Relaxed structures: amorphous SiO2/HfO2 with an oxide layer of 75% Be and 25% Ba

Each slab has the added oxide between SiO2 below and HfO2 above. Learned potentials melted, quenched and relaxed it. DFT then relaxed only its middle, for up to 12 steps.

A slab (Ba2Be6Hf24O104Si24), relaxed in r2SCAN:
160
Lattice="10.5 0 0 0 10.5 0 0 0 28" pbc="T T F"
O 8.869 8.301 5.207
O 10.175 5.834 5.328
O 0.759 0.532 5.464
O 0.396 3.266 5.51
O 6.502 7.397 5.454
O 6.655 10.052 5.457
O 6.299 2.237 5.593
O 8.28 4 5.608
O 0.887 8.255 5.769
Si 10.03 7.358 5.895
Si 7.415 8.677 5.851
Si 9.808 4.388 6.003
O 5.803 4.938 6.006
Si 6.811 3.659 6.2
Si 0.844 1.93 6.315
Si 6.358 0.833 6.438
Si 0.954 9.727 6.45
Si 6.037 6.415 6.649
O 2.39 1.992 6.878
O 2.43 9.941 7.118
O 4.859 0.7 7.154
O 7.738 0.859 7.337
O 4.779 7.23 7.291
O 10.222 1.77 7.515
O 9.678 7.114 7.458
O 7.6 8.695 7.494
O 10.159 9.803 7.472
Si 3.263 0.778 7.588
O 9.866 4.404 7.617
O 6.827 3.411 7.796
O 7.197 6.24 7.808
Si 9.21 0.554 7.984
Si 8.287 7.394 8.226
O 2.878 5.903 8.359
O 4.265 3.652 8.615
Si 3.914 7.117 8.634
Si 5.842 3.357 9.083
Si 10.47 4.266 9.109
O 3.098 0.664 9.206
O 1.572 3.792 9.189
Si 3.011 4.516 9.197
O 3.149 8.45 9.163
O 9.091 0.32 9.559
O 8.588 7.559 9.787
O 10.396 5.681 9.852
O 4.925 6.812 9.864
O 5.998 2.011 9.968
O 9.601 3.231 9.966
Si 2.675 9.754 10.038
O 6.167 4.542 10.128
O 1.02 9.736 10.132
Si 10.187 10.442 10.706
O 3.574 4.791 10.756
Si 5.08 5.515 10.801
Si 9.459 6.562 10.827
O 0.128 1.351 11.378
Si 6.636 1.534 11.415
O 6.718 10.437 11.403
Si 9.606 2.669 11.503
O 3.288 9.962 11.487
O 8.273 5.708 11.569
Be 7.726 9.321 11.59
O 8.067 2.224 11.735
O 10.367 7.339 11.849
O 9.294 9.615 11.791
Ba 2.727 2.049 12.021
O 5.624 5.973 12.233
O 7.242 8.022 12.233
O 10.363 3.588 12.546
O 5.585 2.075 12.601
Si 7.205 6.429 12.564
Be 9.879 8.426 12.747
Ba 4.92 8.867 13.216
Be 10.398 4.224 13.991
O 1.638 1.043 14.149
O 7.368 6.111 14.095
O 6.547 0.314 14.213
O 9.486 1.065 14.245
Si 5.699 1.682 14.242
O 9.513 8.505 14.218
O 10.067 5.613 14.368
Be 0.273 1.778 14.495
O 4.12 1.283 14.567
Hf 8.375 10.122 14.794
Si 2.772 0.475 15.104
O 0.321 3.205 15.095
O 3.131 9.376 15.093
O 6.282 2.775 15.236
Hf 8.859 6.732 15.257
O 7.107 8.417 15.378
O 2.379 0.555 16.694
O 8.312 5.237 16.711
O 8.339 10.415 16.761
O 0.864 5.592 16.896
Hf 6.98 3.592 17.005
O 8.776 2.671 17.08
Hf 0.136 3.695 17.12
O 5.17 9.766 17.111
O 4.945 4.303 17.229
O 8.994 7.806 17.204
Hf 3.157 8.996 17.163
Hf 7.048 8.81 17.295
O 2.051 3.154 17.449
O 1.337 8.347 17.546
Be 3.528 3.631 17.94
O 3.668 7.181 17.857
O 6.703 1.98 18.219
Be 10.321 8.527 18.165
O 6.658 7.155 18.324
Hf 8.771 1.023 18.429
Hf 1.976 1.384 18.536
O 0.086 1.988 18.509
Hf 5.09 5.82 18.52
Hf 1.568 6.432 18.468
Hf 5.227 0.713 18.566
O 3.865 2.193 18.638
Hf 8.691 6.163 18.552
O 6.929 4.712 18.93
O 10.09 9.935 18.879
O 3.285 10.101 18.927
O 10.157 4.696 18.952
O 3.25 4.87 19.003
O 6.957 10.047 19.012
O 10.338 7.263 19.145
O 1.584 0.693 20.61
O 5.088 0.688 20.61
O 8.592 0.692 20.614
O 1.588 5.943 20.622
O 5.09 5.938 20.619
O 8.595 5.941 20.618
O 1.591 3.416 20.818
O 5.087 3.412 20.808
O 8.593 3.415 20.813
O 1.592 8.663 20.81
O 5.093 8.661 20.804
O 8.596 8.664 20.808
Hf 3.34 4.53 21.106
Hf 6.84 4.529 21.099
Hf 10.342 4.532 21.106
Hf 3.342 9.778 21.09
Hf 6.844 9.779 21.093
Hf 10.343 9.782 21.096
Hf 1.589 1.94 22.2
Hf 5.088 1.941 22.195
Hf 8.59 1.943 22.2
Hf 1.593 7.197 22.205
Hf 5.093 7.195 22.2
Hf 8.595 7.195 22.201
O 3.338 0.647 22.561
O 6.839 0.648 22.566
O 10.34 0.65 22.571
O 3.342 3.089 22.633
O 6.837 3.089 22.623
O 10.339 3.092 22.632
O 3.342 5.902 22.576
O 6.845 5.899 22.571
O 10.341 5.902 22.58
O 3.345 8.344 22.623
O 6.843 8.341 22.621
O 10.343 8.346 22.628

A slab (Ba2Be6Hf24O104Si24), relaxed in r2SCAN:
160
Lattice="10.5 0 0 0 10.5 0 0 0 28" pbc="T T F"
O 4.819 0.511 5.232
O 2.461 5.691 5.396
O 5.513 8.206 5.384
O 7.657 6.452 5.538
O 1.726 8.403 5.499
O 7.354 10.024 5.5
O 10.147 10.12 5.473
O 2.208 0.648 5.561
O 3.628 3.132 5.587
O 5.112 5.533 5.573
O 10.402 6.494 5.766
Si 5.764 9.775 5.828
Si 3.611 1.467 5.909
Si 3.704 4.766 5.999
Si 6.106 6.777 5.976
Si 1.471 6.856 6.034
Si 1.202 9.896 5.979
Si 8.765 9.824 6.317
Si 8.962 6.721 6.508
O 8.879 8.307 6.913
O 5.441 9.821 7.435
O 8.666 0.412 7.507
O 3.866 1.414 7.509
O 3.632 4.993 7.62
O 1.766 6.825 7.643
O 6.324 6.992 7.582
O 1.096 9.805 7.583
O 8.414 3.063 7.654
O 8.94 5.704 7.788
Si 5.03 0.634 8.326
Si 7.987 1.631 8.304
O 6.371 1.542 8.377
Si 3.048 6.274 8.464
Si 8.961 4.293 8.585
O 4.09 7.516 8.663
O 0.04 3.918 8.945
Si 5.647 7.317 9.014
Si 0.934 9.439 9.183
O 0.419 7.868 9.533
O 4.615 0.431 9.837
O 2.485 9.406 9.77
O 8.426 1.639 9.863
O 2.422 5.98 9.907
O 6.268 8.532 9.929
O 8.092 4.249 9.967
O 5.569 6.003 10.036
O 0.087 10.421 10.058
Si 0.471 3.919 10.548
Si 1.117 6.791 10.514
Si 3.488 10.197 10.718
O 1.913 3.259 10.833
Si 8.328 2.883 10.873
O 0.249 5.484 11.006
O 9.846 3.104 11.498
Si 5.956 8.816 11.539
O 2.683 0.805 11.581
Si 5.361 6.051 11.633
O 4.37 9.198 11.663
O 1.589 7.571 11.841
Si 2.817 2.42 11.947
O 4.366 2.826 11.923
O 7.245 2.676 12.023
Be 5.802 3.245 12.052
O 6.143 7.348 12.209
O 3.908 6.087 12.397
O 6.87 9.842 12.391
O 5.978 4.788 12.456
Ba 0.294 10.128 12.463
Be 2.551 6.762 12.655
O 2.049 2.561 13.347
Si 7.351 9.925 13.987
O 8.665 0.381 14.133
O 2.115 6.658 14.15
Hf 4.953 5.189 14.296
O 2.691 9.685 14.338
Ba 8.867 3.142 14.367
O 7.881 8.41 14.351
Be 2.23 3.496 14.514
O 3.581 4.081 14.953
O 6.174 10.415 14.999
O 0.984 4.299 15.067
O 4.896 7.036 15.095
O 0.542 0.568 15.163
O 6.346 4.175 15.25
Si 1.184 5.87 15.289
O 10.232 6.57 15.298
Hf 3.163 8.037 15.345
Si 1.996 0.068 15.567
Be 9.511 0.367 15.635
Hf 8.752 7.703 15.946
O 2.996 1.162 16.24
O 8.849 1.624 16.473
O 2.147 6.369 16.537
O 9.423 9.497 16.543
O 1.948 9.24 16.637
O 7.481 6.165 16.72
O 4.429 8.857 16.797
Hf 5.773 0.02 16.981
O 6.291 1.959 17.106
Hf 5.643 3.836 17.131
O 7.052 8.872 17.078
O 4.664 5.58 17.224
Hf 5.699 7.279 17.368
O 0.913 2.151 17.713
O 3.957 3.449 18.141
Be 0.415 3.53 18.115
O 9.356 7.407 18.114
Hf 2.902 1.817 18.195
Hf 8.157 2.073 18.217
O 9.422 3.913 18.158
Be 0.401 0.861 18.308
O 4.219 0.271 18.43
Hf 2.916 5.738 18.425
Hf 8.396 5.698 18.498
Hf 2.976 9.017 18.473
Hf 8.561 9.299 18.488
O 6.933 3.99 18.704
O 7.026 0.257 18.771
O 9.522 0.549 18.809
O 4.226 7.406 18.792
O 1.635 0.164 18.931
O 1.526 4.266 18.865
O 1.738 7.377 18.947
O 6.905 7.17 19.007
O 2.867 2.11 20.547
O 2.863 5.609 20.547
O 2.869 9.123 20.548
O 8.12 2.111 20.565
O 8.115 5.614 20.564
O 8.124 9.12 20.565
O 0.335 5.61 20.748
O 0.338 2.111 20.751
O 5.594 2.113 20.757
O 5.59 5.614 20.751
O 0.341 9.112 20.753
O 5.595 9.116 20.756
Hf 1.455 0.363 21.034
Hf 1.451 3.861 21.031
Hf 6.705 3.863 21.047
Hf 1.45 7.361 21.029
Hf 6.704 7.364 21.048
Hf 6.709 0.364 21.05
Hf 4.114 2.112 22.138
Hf 9.372 2.108 22.148
Hf 4.113 5.612 22.135
Hf 9.369 5.609 22.147
Hf 4.117 9.116 22.136
Hf 9.374 9.111 22.148
O 2.824 0.367 22.509
O 8.078 0.363 22.527
O 2.82 3.864 22.504
O 8.074 3.862 22.521
O 2.821 7.365 22.499
O 8.075 7.363 22.521
O 0.021 0.36 22.568
O 5.264 0.363 22.57
O 0.017 3.859 22.566
O 5.26 3.865 22.565
O 0.017 7.357 22.563
O 5.26 7.363 22.567

A slab (Ba2Be6Hf24O104Si24), relaxed in r2SCAN:
160
Lattice="10.5 0 0 0 10.5 0 0 0 28" pbc="T T F"
O 3.032 5.545 5.278
O 1.016 7.548 5.313
O 3.666 2.724 5.355
O 10.329 9.98 5.503
O 8.821 7.913 5.579
O 4.324 0.111 5.739
O 6.169 8.656 5.703
O 1.853 0.997 5.886
O 6.963 6.157 5.943
O 3.54 8.05 5.941
O 9.912 2.078 6
Si 3.625 4.202 6.044
Si 2.386 6.914 5.96
Si 10.304 8.427 5.981
Si 3.38 1.358 6.207
Si 7.364 7.682 6.247
Si 0.332 0.782 6.322
Si 4.714 9.126 6.284
O 7.902 3.769 6.431
O 5.187 4.408 6.412
O 10.488 4.592 6.723
Si 6.7 4.818 6.789
Si 9.413 3.357 6.867
O 2.556 3.998 7.268
O 1.871 6.428 7.444
O 10.494 8.426 7.612
Si 1.29 4.928 7.68
O 3.558 1.579 7.813
O 7.48 7.823 7.846
O 0.295 0.471 7.925
O 4.841 9.188 7.886
O 9.469 2.91 8.428
O 6.757 5.049 8.4
Si 10.331 9.633 8.701
O 4.723 3.605 9.028
Si 3.997 2.166 9.213
O 1.067 4.681 9.223
Si 7.643 8.422 9.351
Si 5.013 9.758 9.395
Si 5.533 4.906 9.496
O 8.965 9.345 9.451
O 4.311 5.988 9.595
O 6.592 9.613 9.723
O 4.759 0.855 9.842
O 0.966 9.495 9.817
O 2.662 2.491 10.057
Si 9.404 2.819 10.101
O 4.221 8.714 10.273
Si 1.713 3.736 10.374
O 8.863 1.422 10.522
O 7.61 7.328 10.52
O 2.065 7.294 10.642
O 8.55 4.043 10.823
Si 3.312 6.256 10.876
O 0.343 3.131 10.973
O 6.076 4.721 11
Si 1.699 8.84 11.051
O 2.513 4.837 11.289
Be 4.512 8.259 11.683
O 2.598 10.03 11.692
Si 7.358 4.295 11.896
Be 7.472 7.027 11.981
O 4.154 6.837 12.104
Ba 7.796 0.278 12.297
O 0.717 8.559 12.376
O 5.002 9.275 12.692
O 7.819 5.65 12.755
O 7.01 3.104 12.898
Hf 3.757 0.358 13.075
O 3.18 2.339 13.089
Ba 0.314 5.357 13.071
O 7.171 7.954 13.174
O 0.143 0.402 13.585
O 5.568 1.059 13.594
Be 5.892 8.649 13.716
Si 0.938 9.498 13.698
Be 5.894 2.517 13.797
O 3.027 4.9 14.185
O 2.432 9.91 14.345
Si 3.398 3.288 14.366
O 9.898 3.444 14.708
O 5.391 6.067 14.757
Hf 7.337 6.613 14.801
O 4.969 3.257 14.882
O 0.466 8.5 14.904
Si 3.829 6.025 15.112
O 9.447 6.125 15.146
Hf 0.12 1.669 15.178
O 5.742 8.561 15.198
O 2.997 7.383 15.314
O 2.228 2.772 15.429
O 8.931 0.798 15.698
Be 9.834 7.604 15.67
O 8.343 8.178 15.68
O 7.41 4.877 16.124
Hf 9.43 4.481 16.447
Hf 2.038 8.873 16.392
O 0.936 0.211 16.548
O 3.803 5.253 16.635
O 0.876 5.257 16.667
Si 5.452 9.099 16.68
O 4.008 9.956 16.794
Hf 8.695 9.767 16.861
O 0.094 2.737 17.146
Hf 5.843 3.874 17.072
O 6.795 9.908 17.079
O 10.393 8.047 17.197
Hf 2.212 3.745 17.279
O 4.161 2.721 17.383
O 5.248 7.825 17.669
O 6.98 2.574 17.905
O 2.361 7.633 17.96
Hf 3.813 0.998 18.325
Hf 0.56 6.47 18.295
Hf 0.535 1.101 18.358
O 9.453 5.256 18.429
Hf 4.025 6.478 18.359
O 9.297 0.017 18.686
O 2.124 2.345 18.667
O 5.477 5.037 18.683
O 2.243 5.189 18.822
O 2.137 10.339 18.789
O 5.632 0.471 18.911
Be 6.852 1.437 18.919
O 0.405 1.178 20.437
O 3.912 1.18 20.432
O 7.415 1.174 20.441
O 0.401 6.425 20.437
O 3.911 6.425 20.433
O 7.407 6.424 20.437
O 0.406 3.901 20.625
O 3.908 3.904 20.626
O 7.406 3.897 20.626
O 7.416 9.15 20.628
O 0.41 9.153 20.628
O 3.914 9.155 20.617
Hf 2.156 5.021 20.919
Hf 5.66 5.021 20.92
Hf 9.155 5.02 20.919
Hf 2.163 10.272 20.915
Hf 5.666 10.273 20.915
Hf 9.162 10.273 20.926
Hf 0.408 2.436 22.018
Hf 3.91 2.438 22.015
Hf 7.408 2.436 22.021
Hf 0.406 7.687 22.017
Hf 3.909 7.69 22.01
Hf 7.409 7.685 22.019
O 2.164 1.148 22.382
O 5.66 1.149 22.384
O 9.163 1.147 22.398
O 2.157 3.589 22.446
O 5.657 3.59 22.45
O 9.156 3.588 22.446
O 2.157 6.401 22.383
O 5.66 6.399 22.389
O 9.157 6.396 22.389
O 2.163 8.839 22.44
O 5.657 8.84 22.44
O 9.159 8.838 22.453

A slab (Ba2Be6Hf24O104Si24), relaxed in r2SCAN:
160
Lattice="10.5 0 0 0 10.5 0 0 0 28" pbc="T T F"
O 9.397 2.346 5.184
O 0.727 4.237 5.218
O 8.346 4.826 5.191
Si 9.644 3.925 5.586
O 1.41 1.772 5.654
O 10.32 10.194 5.675
O 6.551 6.678 5.798
O 3.377 3.662 5.862
Si 10.37 1.303 5.97
Si 1.814 3.294 6.064
O 2.364 9.515 6.179
Si 7.235 5.285 6.308
O 4.699 8.564 6.403
O 6.019 4.172 6.453
Si 0.819 9.331 6.63
O 4.219 6.012 6.723
Si 4.443 4.417 6.845
Si 5.361 7.169 6.79
O 0.429 7.787 6.958
O 9.6 4.135 7.173
Si 3.451 9.07 7.307
O 9.992 1.498 7.552
O 1.483 3.366 7.662
O 7.773 5.666 7.817
O 2.749 7.837 8.145
O 0.869 9.965 8.13
Si 0.24 4.218 8.292
Si 1.226 7.245 8.307
O 5.928 7.349 8.318
O 4.053 10.207 8.31
O 4.112 3.984 8.37
O 0.948 5.666 8.403
Si 10.428 0.563 8.805
Si 6.917 6.33 9.033
O 8.994 0.022 9.31
O 6.335 0.723 9.631
O 0.427 7.823 9.608
Si 4.784 0.166 9.655
O 10.207 3.594 9.695
Si 4.44 4.644 9.832
O 5.974 5.261 9.843
O 7.714 7.352 9.967
O 0.949 0.996 10.05
O 3.708 1.242 10.198
O 3.351 5.814 10.22
Si 7.834 0.548 10.299
O 4.806 9.349 10.588
O 8.358 1.948 10.947
Si 2.305 1.106 11.018
Si 9.354 3.329 11.109
O 4.349 3.576 11.053
O 8.39 4.626 11.196
Si 0.188 7.779 11.192
Si 7.793 8.152 11.376
O 7.723 9.783 11.361
Si 2.728 6.315 11.645
O 1.117 6.557 11.731
O 9.217 7.483 11.846
O 0.552 9.164 11.859
Si 4.054 9.205 12.011
O 2.767 10.262 12.014
O 2.102 2.27 12.055
O 3.442 7.696 12.063
O 10.237 3.188 12.445
O 6.693 7.538 12.376
Si 4.081 4.084 12.593
Hf 7.183 5.395 12.582
O 2.783 5.066 12.676
O 5.3 5.105 12.776
Be 0.95 2.362 13.085
O 5.112 9.577 13.153
O 7.537 3.748 13.643
Be 6.045 8.404 13.659
Hf 1.2 9.559 13.665
O 4.059 3.015 13.822
O 0.668 0.936 13.854
Ba 6.563 1.43 13.956
Ba 10.498 5.407 14.358
O 7.63 6.035 14.507
O 2.731 8.652 14.579
O 10.305 8.632 14.657
O 7.276 8.668 14.681
O 1.508 3.143 14.816
O 5.198 7.493 14.752
Be 7.326 4.552 14.92
O 8.896 0.664 15.079
Be 10.332 1.179 15.136
Si 3.113 3.306 15.182
Be 6.767 7.18 15.301
O 3.226 4.901 15.527
Si 4.015 8.326 15.5
Hf 8.768 9.379 15.724
O 6.611 4.101 16.135
O 9.664 3.516 16.233
O 4.512 9.743 16.17
O 3.687 2.319 16.355
Be 0.682 2.999 16.394
O 0.539 1.346 16.528
O 6.882 1.581 16.565
O 0.649 6.467 16.848
O 3.554 7.418 16.829
O 6.826 6.891 16.873
Hf 2.419 5.54 17.248
Hf 5.695 0.268 17.397
Hf 8.216 2.835 17.395
O 7.377 9.58 17.364
O 1.649 3.72 17.49
O 9.974 9.275 17.454
Hf 6.024 5.161 17.687
O 4.109 4.563 18.159
Hf 0.331 0.486 18.278
Hf 3.393 2.68 18.385
Hf 0.234 7.666 18.396
O 7.495 4.265 18.515
O 1.743 9.278 18.536
Hf 7.011 8.03 18.569
O 9.113 1.473 18.707
Hf 3.514 8.379 18.674
O 5.023 1.547 18.795
O 5.279 9.32 18.804
O 1.929 1.436 19.013
O 2.087 6.734 19
O 5.415 6.768 19.016
O 8.855 7.143 18.953
O 0.113 2.79 20.65
O 3.619 2.786 20.648
O 7.119 2.788 20.648
O 0.112 8.041 20.662
O 3.618 8.038 20.66
O 7.12 8.04 20.661
O 0.12 0.262 20.848
O 3.62 0.259 20.845
O 7.121 0.26 20.848
O 0.121 5.515 20.855
O 3.621 5.513 20.851
O 7.123 5.513 20.853
Hf 1.87 1.375 21.131
Hf 5.372 1.374 21.131
Hf 8.87 1.378 21.133
Hf 1.871 6.628 21.145
Hf 5.373 6.626 21.145
Hf 8.87 6.631 21.148
Hf 0.121 4.039 22.237
Hf 3.621 4.037 22.234
Hf 7.122 4.037 22.236
Hf 0.12 9.294 22.244
Hf 3.621 9.293 22.24
Hf 7.121 9.292 22.242
O 1.87 2.745 22.602
O 5.371 2.744 22.603
O 8.869 2.745 22.608
O 1.868 7.998 22.615
O 5.37 7.997 22.616
O 8.868 7.998 22.623
O 1.874 5.185 22.668
O 5.371 5.184 22.666
O 8.872 5.186 22.669
O 1.872 10.44 22.662
O 5.37 10.44 22.663
O 8.871 10.442 22.665

A slab (Ba2Be6Hf24O104Si24), relaxed in r2SCAN:
160
Lattice="10.5 0 0 0 10.5 0 0 0 28" pbc="T T F"
O 9.19 0.723 5.109
O 6.332 1.3 5.089
O 3.861 0.31 5.252
O 1.359 10.039 5.335
O 3.289 8.157 5.516
O 3.444 5.372 5.668
Si 7.74 1.018 5.863
Si 4.929 1.329 5.942
Si 2.856 9.693 5.898
Si 10.483 0.13 5.98
O 4.402 2.863 6.022
Si 3.821 6.833 6.295
O 5.456 6.79 6.312
Si 3.469 4.04 6.618
O 7.414 4.981 6.582
O 7.447 10.14 6.645
O 1.947 3.514 6.668
O 8.003 7.577 6.678
O 7.867 2.301 6.85
O 9.841 3.925 6.816
O 0.426 1.409 6.851
O 9.927 9.384 6.854
Si 6.879 6.454 7.006
Si 0.567 2.962 7.242
Si 8.284 3.799 7.277
Si 8.409 9.022 7.283
O 5.157 0.792 7.476
O 3.045 9.826 7.528
O 3.082 6.84 7.773
O 3.98 4.497 8.123
O 5.314 8.679 8.296
Si 4.472 10.071 8.302
O 6.716 6.516 8.626
O 0.556 2.949 8.86
O 8.104 3.951 8.869
Si 3.431 5.807 8.943
O 8.279 9.181 8.875
Si 5.726 7.543 9.366
O 8.065 1.421 9.57
O 2.098 5.551 9.808
Si 7.537 2.863 9.923
O 4.521 6.603 9.919
O 4.181 10.254 9.871
O 2.273 1.47 10.026
O 5.902 2.812 9.968
Si 0.9 2.301 10.292
Be 9.023 0.817 10.518
Si 8.115 8.731 10.456
O 6.572 8.149 10.631
O 3.76 3.941 10.765
Si 3.232 0.548 10.92
O 10.34 1.321 10.915
Si 2.363 4.651 11.134
O 9.085 7.59 11.097
Si 4.88 2.896 11.206
O 1.215 3.553 11.339
O 7.996 3.413 11.404
O 8.302 10.101 11.373
O 4.236 1.526 11.727
O 2.403 10.103 11.923
O 2.812 5.641 12.333
O 5.654 3.558 12.479
Si 9.724 7.448 12.641
Ba 6.07 6.138 12.738
O 7.032 1.419 12.847
Si 7.212 3.031 12.797
O 0.411 6.32 12.856
Si 8.013 0.137 13.029
O 10.278 8.845 13.074
Si 1.945 6.472 13.44
O 2.399 8.009 13.516
Si 2.451 9.645 13.489
O 8.538 6.876 13.617
O 9.334 0.651 13.729
O 7.233 9.4 13.709
O 7.689 3.898 14.007
O 3.879 10.073 14.042
Be 10.229 9.937 14.189
O 1.335 10.362 14.498
O 1.698 2.999 14.841
O 2.255 5.713 14.81
Hf 7.87 8.132 15.148
Ba 9.736 4.552 15.188
O 6.256 6.737 15.17
Be 4.462 9.955 15.368
O 9.466 9.323 15.546
O 4.994 3.304 15.799
Hf 3.001 4.151 15.927
Hf 1.347 1.471 15.992
Be 5.739 1.954 16.031
O 5.211 0.523 16.146
O 4.016 8.744 16.417
O 6.713 8.775 16.724
O 8.806 7.195 16.826
O 4.31 5.45 16.932
Hf 5.346 7.128 16.857
O 2.877 2.244 17.029
O 6.936 2.255 16.993
O 0.007 2.487 16.998
Hf 6.158 4.206 17.331
O 1.611 4.817 17.275
O 0.951 7.606 17.294
O 8.115 4.58 17.353
O 0.94 10.279 17.389
Hf 9.739 9.036 17.532
Hf 2.385 8.974 17.646
Be 0.894 6.138 17.77
Hf 5.547 9.946 17.878
O 8.544 0.066 18.165
O 6.413 6.121 18.215
O 3.585 0.024 18.386
Hf 0.502 3.571 18.607
Hf 8.417 6.295 18.568
Hf 7.784 1.698 18.741
O 10.29 5.483 18.671
Hf 3.929 1.943 18.878
O 5.159 8.22 18.916
O 5.489 3.336 19.033
O 5.913 0.864 19.118
O 9.184 8.091 19.244
O 2.565 8.045 19.346
O 2.303 3.021 19.393
O 9.227 2.969 19.377
Be 3.971 7.559 19.593
O 0.54 1.708 20.983
O 4.036 1.709 20.985
O 7.539 1.709 20.984
O 0.54 6.959 20.987
O 4.037 6.958 20.988
O 7.536 6.96 20.988
O 0.537 4.23 21.176
O 4.038 4.231 21.18
O 7.538 4.231 21.179
O 0.537 9.48 21.178
O 4.041 9.483 21.177
O 7.537 9.48 21.181
Hf 2.287 3.113 21.469
Hf 5.787 3.114 21.469
Hf 9.288 3.113 21.468
Hf 2.289 8.363 21.471
Hf 5.786 8.362 21.474
Hf 9.288 8.363 21.473
Hf 0.538 0.448 22.565
Hf 4.039 0.448 22.566
Hf 7.538 0.446 22.567
Hf 0.538 5.696 22.566
Hf 4.037 5.697 22.569
Hf 7.538 5.697 22.567
O 2.286 1.737 22.941
O 5.789 1.731 22.936
O 9.287 1.733 22.937
O 2.288 6.987 22.944
O 5.785 6.982 22.944
O 9.288 6.984 22.941
O 2.285 4.545 22.995
O 5.789 4.542 22.998
O 9.288 4.543 22.996
O 2.289 9.797 22.994
O 5.787 9.791 23.003
O 9.289 9.793 22.999

A slab (Ba2Be6Hf24O104Si24), relaxed in r2SCAN:
160
Lattice="10.5 0 0 0 10.5 0 0 0 28" pbc="T T F"
O 3.067 4.83 5.172
O 4.667 7.1 5.24
O 5.625 4.54 5.292
O 2.52 8.545 5.367
O 5.421 1.825 5.553
O 1.335 2.779 5.582
O 0.708 10.421 5.625
Si 4.436 5.567 5.686
O 0.04 7.7 5.702
O 4.965 9.688 5.685
O 9.241 5.176 5.813
Si 4.02 8.399 5.977
O 3.071 0.876 6.074
O 7.597 3.036 6.051
Si 1.106 8.886 6.085
Si 1.522 1.25 6.188
Si 5.995 3.208 6.157
Si 2.011 4.146 6.214
Si 4.64 0.647 6.319
Si 10.241 6.297 6.48
O 1.077 5.396 6.668
Si 8.636 4.002 6.782
O 4.352 5.691 7.307
O 9.753 3.099 7.523
O 2.792 3.655 7.567
O 3.855 8.33 7.606
O 1.115 1.322 7.733
O 5.402 3.393 7.681
O 1.316 8.785 7.712
O 5.012 0.699 7.903
O 7.817 4.798 7.938
O 9.558 6.74 7.899
Si 4.153 4.334 8.166
Si 10.461 2.067 8.541
Si 2.661 8.774 8.629
Si 8.626 5.834 8.868
O 9.425 0.94 9.135
Si 4.543 0.48 9.415
O 3.173 10.127 9.357
O 0.663 2.888 9.733
O 4.028 4.393 9.802
O 9.758 5.217 9.846
O 7.545 6.569 9.814
O 2.179 7.826 9.847
O 8.022 9.183 9.973
O 4.26 1.881 10.113
Si 9.251 10.246 10.206
O 5.724 10.349 10.315
O 0.113 9.479 10.494
Si 3.882 3.195 10.92
O 6.951 4.279 10.868
Si 1.223 8.387 11.051
Si 6.981 9.763 11.12
Si 7.212 5.81 11.234
Si 10.089 5.679 11.348
Si 0.819 3.011 11.35
O 8.289 0.384 11.509
O 2.444 2.999 11.61
O 0.354 7.094 11.574
Be 6.642 3.314 11.937
O 10.319 1.93 11.952
O 0.447 4.483 11.968
O 8.655 5.902 12.11
O 6.09 6.469 12.12
O 2.084 9.118 12.141
Be 8.854 1.747 12.215
O 4.985 3.263 12.222
O 6.461 9.045 12.442
O 7.76 2.673 12.779
Be 5.681 7.708 12.856
Be 2.178 9.055 13.623
Si 4.627 3.29 13.931
O 4.646 7.511 14.024
O 3.727 2.017 14.208
O 4.104 4.802 14.193
O 1.161 1.13 14.344
Ba 9.637 7.268 14.334
Be 2.632 0.944 14.416
O 1.489 7.982 14.461
O 3.037 9.931 14.634
O 6.034 3.145 14.697
Hf 8.089 3.251 14.806
O 9.235 1.736 14.998
Si 4.465 6.205 14.954
Ba 5.558 10.497 15.081
O 9.219 4.792 15.172
Si 0.041 0.839 15.416
O 7.611 8.429 15.48
O 9.943 9.811 15.55
O 5.794 6.141 15.912
O 3.207 6.368 16.029
Hf 2.604 8.353 16.052
Be 6.878 7.374 16.387
O 4.387 8.908 16.767
O 0.572 1.115 16.927
O 7.702 3.541 16.865
Hf 8.475 9.561 16.934
O 7.516 0.765 16.995
O 0.752 3.769 17.025
O 7.869 6.207 17.142
O 0.595 6.364 17.071
O 4.196 1.087 17.244
O 4.226 4.101 17.325
Hf 9.538 4.804 17.254
Hf 6.131 4.73 17.51
Hf 2.33 4.901 17.474
O 6.805 8.471 17.764
O 2.012 8.701 17.936
O 9.438 8.422 18.329
Hf 4.108 9.946 18.425
Hf 7.76 1.929 18.586
Hf 0.629 2.093 18.586
O 9.396 3.198 18.61
Hf 4.169 2.377 18.749
O 6.078 3.104 18.807
O 2.35 3.225 18.796
Hf 0.697 7.438 18.784
Hf 7.784 7.24 18.906
O 9.384 0.726 19.105
O 6.138 5.93 19.078
O 2.245 6.021 19.081
O 9.492 5.958 19.125
O 5.731 0.492 19.166
O 2.582 0.648 19.153
O 0.678 4.2 20.734
O 4.175 4.198 20.735
O 7.675 4.199 20.733
O 0.677 9.45 20.732
O 4.175 9.448 20.733
O 7.677 9.449 20.731
O 0.678 1.477 20.927
O 4.177 1.476 20.928
O 7.676 1.475 20.926
O 0.678 6.726 20.927
O 4.177 6.724 20.93
O 7.678 6.725 20.926
Hf 2.426 0.363 21.217
Hf 5.926 0.362 21.216
Hf 9.427 0.363 21.215
Hf 2.426 5.612 21.219
Hf 5.927 5.612 21.218
Hf 9.428 5.612 21.218
Hf 0.678 2.948 22.316
Hf 4.177 2.947 22.318
Hf 7.677 2.947 22.317
Hf 0.677 8.199 22.317
Hf 4.178 8.198 22.318
Hf 7.678 8.198 22.314
O 2.428 1.8 22.741
O 5.927 1.802 22.741
O 9.426 1.8 22.74
O 2.424 4.243 22.694
O 5.926 4.244 22.693
O 9.427 4.241 22.69
O 2.427 7.051 22.743
O 5.928 7.053 22.74
O 9.427 7.051 22.742
O 2.425 9.493 22.691
O 5.928 9.493 22.69
O 9.425 9.492 22.688
